Relaxed point defects in YCu3V4O12 (Im-3)

Each is one defect in a periodic cell, named by the atoms that it adds and removes. Nearby atoms may have rearranged, and its site needn't be the most stable one. Unless it was free, the lattice is the bulk crystal's, which may come from another functional.

One interstitial O atom (Cu9O37V12Y3, net moment 4 μB), relaxed in r2SCAN with the lattice free:
61
Lattice="0.0007 0.0163 -7.2618 -11.1617 3.637 3.6221 -22.324 14.5487 14.4896" pbc="T T T"
O -2.402 1.452 -3.656
Cu -7.446 3.599 -3.653
Y -11.161 3.709 -3.473
O -8.968 3.622 -2.34
O -5.961 3.632 -2.328
V -5.589 1.841 -1.807
V -13.141 5.456 -1.828
V -9.178 5.456 -1.829
O -3.847 2.232 -1.36
O -11.16 5.099 -1.42
Cu -11.16 6.713 -0.19
O -6.151 2.149 0.031
Cu -7.454 3.621 0.034
Cu -11.159 3.796 -0.014
O -8.756 5.09 -0.034
O -11.16 5.292 1.344
O -13.163 7.22 1.417
O -3.742 2.297 1.474
V -13.083 5.426 1.838
V -9.235 5.425 1.839
V -16.675 9.094 1.847
O -15.035 8.604 2.232
O -8.919 3.648 2.283
O -5.884 3.631 2.314
Cu -11.16 7.229 3.624
O -17.307 8.764 3.633
O -12.496 5.768 3.654
O -9.825 5.768 3.653
Cu -14.923 7.266 3.651
O -22.322 11.817 4.607
O -20.32 10.858 5.038
O -14.898 8.598 5.1
V -16.732 9.114 5.437
O -12.779 7.294 5.895
O -18.474 9.508 5.884
Y -14.934 7.313 7.237
O -23.628 12.376 7.164
O -21.016 12.375 7.165
Cu -26.035 14.51 7.214
O -16.171 9.423 7.277
Cu -18.559 10.904 7.272
O -27.522 14.542 8.538
O -24.514 14.534 8.528
O -18.58 9.572 8.718
V -24.155 12.68 9.036
V -20.49 12.679 9.036
V -27.968 16.368 9.091
O -22.323 13.313 9.377
O -20.705 10.931 9.517
O -29.611 15.88 9.476
Y -18.549 10.951 10.86
O -24.671 13.066 10.906
Cu -26.028 14.533 10.902
O -27.336 16.038 10.879
O -29.746 15.873 12.344
V -23.872 12.644 12.555
V -20.769 12.643 12.556
O -22.321 13.796 12.552
O -27.599 14.54 13.18
O -24.562 14.559 13.151
O -31.136 16.704 14.527

One O vacancy (Cu12O47V16Y4, net moment 10 μB), relaxed in r2SCAN:
79
Lattice="7.2893 7.2893 0 0 -7.2893 7.2893 7.2893 0 -7.2893" pbc="T T T"
O 10.977 2.373 -5.856
O 10.921 4.967 -5.8
V 9.338 1.862 -5.506
V 12.768 5.484 -5.461
O 7.289 -1.09 -5.162
O 8.768 3.576 -4.961
O 13.128 3.66 -4.938
Cu 7.289 0.108 -3.716
O 9.619 1.472 -3.696
O 12.236 1.492 -3.659
Cu 7.289 -3.64 -3.622
Cu 7.289 3.578 -3.649
Y 10.976 3.69 -3.579
O 9.622 5.795 -3.643
O 12.251 5.798 -3.643
Cu 10.932 7.28 -3.644
O 8.775 3.633 -2.331
O 13.102 3.626 -2.304
O 7.289 1.312 -2.237
O 7.289 -1.35 -2.119
V 5.498 -1.811 -1.818
V 9.081 -1.811 -1.818
V 5.472 1.816 -1.817
V 9.106 1.816 -1.817
V 12.752 1.811 -1.824
V 9.114 5.457 -1.829
O 10.945 2.344 -1.485
O 10.946 4.97 -1.498
O 2.166 0.003 -1.31
O 5.136 0.01 -1.316
O 9.443 0.01 -1.316
O 12.413 0.003 -1.31
Cu 7.289 -3.663 0.049
O 5.983 -2.179 0.016
O 8.595 -2.179 0.016
Cu 3.658 -0.014 -0.005
Y 7.289 -0.027 0.015
Cu 10.921 -0.014 -0.005
O 5.99 2.151 0.014
O 8.589 2.151 0.014
Cu 7.289 3.646 0.009
Cu 10.916 3.684 -0.032
O 5.969 5.139 0.022
O 8.609 5.139 0.022
O 6.017 -5.172 0.09
O 8.561 -5.172 0.09
O 2.165 0.048 1.331
O 5.137 0 1.312
O 9.442 0 1.312
O 12.414 0.048 1.331
O 3.601 -4.917 1.434
O 3.657 -2.323 1.489
V 5.241 -5.427 1.783
V 1.81 -1.805 1.828
V 5.455 -1.832 1.817
V 9.124 -1.832 1.817
V 5.53 1.822 1.841
V 9.049 1.822 1.841
O 7.289 -1.352 2.176
O 7.289 1.27 2.201
O 5.811 -3.713 2.328
O 1.451 -3.629 2.351
O 2.343 -5.797 3.63
O 4.96 -5.817 3.594
O 2.328 -1.491 3.647
O 4.957 -1.494 3.647
Cu 3.646 -0.009 3.645
Y 3.603 -3.599 3.71
Cu 7.289 -0.037 3.66
O 1.477 -3.663 4.985
O 5.804 -3.657 4.959
O 7.289 -1.324 5.146
O 7.289 1.294 5.136
V 1.827 -5.479 5.465
V 5.465 -1.832 5.461
O 3.633 -4.945 5.804
O 3.632 -2.319 5.792
Y 7.289 -0.04 7.212
Cu 3.662 -3.605 7.258
